Relaxed point defects in Ba3RuO7 (P4/mbm)

Each is one defect in a periodic cell, named by the atoms that it adds and removes. Nearby atoms may have rearranged, and its site needn't be the most stable one. Unless it was free, the lattice is the bulk crystal's, which may come from another functional.

One O vacancy (Ba18O41Ru6, charge +2), loosely relaxed in r2SCAN:
65
Lattice="0 7.7753 5.6835 7.7753 0 5.6835 7.7753 7.7753 -5.6835" pbc="T T T"
Ba 5.323 6.334 -2.899
O 7.721 7.792 -2.854
Ba 10.239 9.15 -2.858
O 10.779 6.89 -1.369
O 6.856 4.857 -1.304
O 12.628 8.763 -1.286
O 8.674 10.742 -1.346
O 9.138 5.225 -0.053
Ba 3.83 3.616 0.023
Ru 7.794 3.917 -0.021
Ba 7.873 7.709 -0.041
Ru 11.697 7.824 -0.018
O 10.251 8.979 -0.013
Ba 11.571 11.549 -0.008
Ru 7.766 11.649 -0.015
O 9.075 12.98 -0.046
O 6.477 10.324 0.076
O 4.648 6.223 0.265
O 1.076 3.099 1.335
O 6.925 4.872 1.308
O 10.796 6.895 1.338
O 12.611 8.75 1.299
O 8.749 10.795 1.299
O 6.884 12.597 1.307
O 4.608 8.488 1.401
Ba 9.242 5.348 2.773
O 7.739 7.836 2.786
Ba 10.215 9.214 2.796
Ba 6.347 10.231 2.819
Ba 14.194 10.304 2.764
O 3.952 11.627 2.803
Ba 9.183 13.083 2.82
Ba 6.417 2.525 2.862
O 3.939 3.843 2.859
Ba 1.431 5.318 2.916
Ba 5.345 6.312 2.893
O 11.682 11.606 2.852
O 3.013 6.912 4.174
O 10.803 6.931 4.208
O 8.703 10.763 4.35
O 8.935 3.222 4.395
O 7.102 5.045 4.4
O 4.817 8.714 4.427
O 14.601 12.552 4.354
O 12.675 8.729 4.455
Ru 11.686 7.797 5.544
Ba 11.634 11.787 5.648
O 6.65 2.753 5.651
Ru 7.951 4.062 5.712
O 4.981 6.277 5.653
Ru 3.843 7.732 5.659
Ba 7.513 7.715 5.703
O 2.384 8.869 5.654
O 6.506 10.383 5.717
O 12.884 14.175 5.667
Ba 15.44 15.463 5.675
O 9.265 5.391 5.877
O 10.126 8.585 5.918
O 6.983 4.941 7.029
O 2.939 6.825 6.997
O 4.78 8.677 6.965
O 8.755 10.814 6.984
Ba 5.271 6.365 8.502
O 7.729 7.827 8.525
Ba 10.199 9.242 8.566
